Relaxed structures: Fr2TlInBr6

In Fr2TlInBr6, every Br atom was replaced by Cl or I. Each began in the structure of Fr2TlInBr6, and the atoms and the lattice relaxed within its symmetry.

Fr2TlInBr6 (Fm-3m), relaxed in PBEsol (VASP):
{"group": "Fm-3m", "cell": {"a": 11.503}, "sites": [["Br", "24e", 0, 0, 0.267], ["Fr", "8c", 0.25, 0.25, 0.25], ["In", "4b", 0, 0, 0.5], ["Tl", "4a", 0, 0, 0]]}

Fr2TlInBr6 (Fm-3m), relaxed in PBEsol+D3(BJ)-ATM+SOC (our DFT code):
{"group": "Fm-3m", "cell": {"a": 11.316}, "sites": [["Br", "24e", 0, 0, 0.265], ["Fr", "8c", 0.25, 0.25, 0.25], ["In", "4b", 0, 0, 0.5], ["Tl", "4a", 0, 0, 0]]}

Fr2TlInBr6 (Fm-3m), relaxed in r2SCAN+SOC (our DFT code):
{"group": "Fm-3m", "cell": {"a": 11.652}, "sites": [["Br", "24e", 0, 0, 0.2691], ["Fr", "8c", 0.25, 0.25, 0.25], ["In", "4b", 0, 0, 0.5], ["Tl", "4a", 0, 0, 0]]}

Fr2TlInBr6 (Fm-3m), relaxed in HSE06 (VASP):
{"group": "Fm-3m", "cell": {"a": 11.751}, "sites": [["Br", "24e", 0, 0, 0.2711], ["Fr", "8c", 0.25, 0.25, 0.25], ["In", "4b", 0, 0, 0.5], ["Tl", "4a", 0, 0, 0]]}

Fr2TlInCl6 (Fm-3m), relaxed in PBEsol (VASP):
{"group": "Fm-3m", "cell": {"a": 10.997}, "sites": [["Cl", "24e", 0, 0, 0.2709], ["Fr", "8c", 0.25, 0.25, 0.25], ["In", "4b", 0, 0, 0.5], ["Tl", "4a", 0, 0, 0]]}

Fr2TlInCl6 (Fm-3m), relaxed in PBEsol+D3(BJ)-ATM+SOC (our DFT code):
{"group": "Fm-3m", "cell": {"a": 10.844}, "sites": [["Cl", "24e", 0, 0, 0.269], ["Fr", "8c", 0.25, 0.25, 0.25], ["In", "4b", 0, 0, 0.5], ["Tl", "4a", 0, 0, 0]]}

Fr2TlInCl6 (Fm-3m), relaxed in r2SCAN+SOC (our DFT code):
{"group": "Fm-3m", "cell": {"a": 11.125}, "sites": [["Cl", "24e", 0, 0, 0.2727], ["Fr", "8c", 0.25, 0.25, 0.25], ["In", "4b", 0, 0, 0.5], ["Tl", "4a", 0, 0, 0]]}

Fr2TlInCl6 (Fm-3m), relaxed in HSE06 (VASP):
{"group": "Fm-3m", "cell": {"a": 11.219}, "sites": [["Cl", "24e", 0, 0, 0.2746], ["Fr", "8c", 0.25, 0.25, 0.25], ["In", "4b", 0, 0, 0.5], ["Tl", "4a", 0, 0, 0]]}

Fr2TlInI6 (Fm-3m), relaxed in PBEsol (VASP):
{"group": "Fm-3m", "cell": {"a": 12.25}, "sites": [["Fr", "8c", 0.25, 0.25, 0.25], ["I", "24e", 0, 0, 0.2629], ["In", "4b", 0, 0, 0.5], ["Tl", "4a", 0, 0, 0]]}

Fr2TlInI6 (Fm-3m), relaxed in PBEsol+D3(BJ)-ATM+SOC (our DFT code):
{"group": "Fm-3m", "cell": {"a": 12.024}, "sites": [["Fr", "8c", 0.25, 0.25, 0.25], ["I", "24e", 0, 0, 0.2603], ["In", "4b", 0, 0, 0.5], ["Tl", "4a", 0, 0, 0]]}

Fr2TlInI6 (Fm-3m), relaxed in r2SCAN+SOC (our DFT code):
{"group": "Fm-3m", "cell": {"a": 12.469}, "sites": [["Fr", "8c", 0.25, 0.25, 0.25], ["I", "24e", 0, 0, 0.2646], ["In", "4b", 0, 0, 0.5], ["Tl", "4a", 0, 0, 0]]}

Fr2TlInI6 (Fm-3m), relaxed in HSE06 (VASP):
{"group": "Fm-3m", "cell": {"a": 12.542}, "sites": [["Fr", "8c", 0.25, 0.25, 0.25], ["I", "24e", 0, 0, 0.2669], ["In", "4b", 0, 0, 0.5], ["Tl", "4a", 0, 0, 0]]}

Fr2TlInI6 (Fm-3m), held on the lattice of Fr2TlInBr6, relaxed in r2SCAN (our DFT code):
{"group": "Fm-3m", "cell": {"a": 11.668}, "sites": [["Fr", "8c", 0.25, 0.25, 0.25], ["I", "24e", 0, 0, 0.2587], ["In", "4b", 0, 0, 0.5], ["Tl", "4a", 0, 0, 0]]}

Fr2TlInI6 (Fm-3m), held on the lattice of Fr2TlInBr6, relaxed in PBEsol (VASP):
{"group": "Fm-3m", "cell": {"a": 11.503}, "sites": [["Fr", "8c", 0.25, 0.25, 0.25], ["I", "24e", 0, 0, 0.2564], ["In", "4b", 0, 0, 0.5], ["Tl", "4a", 0, 0, 0]]}

Fr2TlInI6 (Fm-3m), held on the lattice of Fr2TlInBr6, relaxed in PBEsol+D3(BJ)-ATM+SOC (our DFT code):
{"group": "Fm-3m", "cell": {"a": 11.316}, "sites": [["Fr", "8c", 0.25, 0.25, 0.25], ["I", "24e", 0, 0, 0.2553], ["In", "4b", 0, 0, 0.5], ["Tl", "4a", 0, 0, 0]]}

Fr2TlInI6 (Fm-3m), held on the lattice of Fr2TlInBr6, relaxed in r2SCAN+SOC (our DFT code):
{"group": "Fm-3m", "cell": {"a": 11.652}, "sites": [["Fr", "8c", 0.25, 0.25, 0.25], ["I", "24e", 0, 0, 0.2582], ["In", "4b", 0, 0, 0.5], ["Tl", "4a", 0, 0, 0]]}

Fr2TlInI6 (Fm-3m), held on the lattice of Fr2TlInBr6, relaxed in HSE06 (VASP):
{"group": "Fm-3m", "cell": {"a": 11.751}, "sites": [["Fr", "8c", 0.25, 0.25, 0.25], ["I", "24e", 0, 0, 0.2599], ["In", "4b", 0, 0, 0.5], ["Tl", "4a", 0, 0, 0]]}
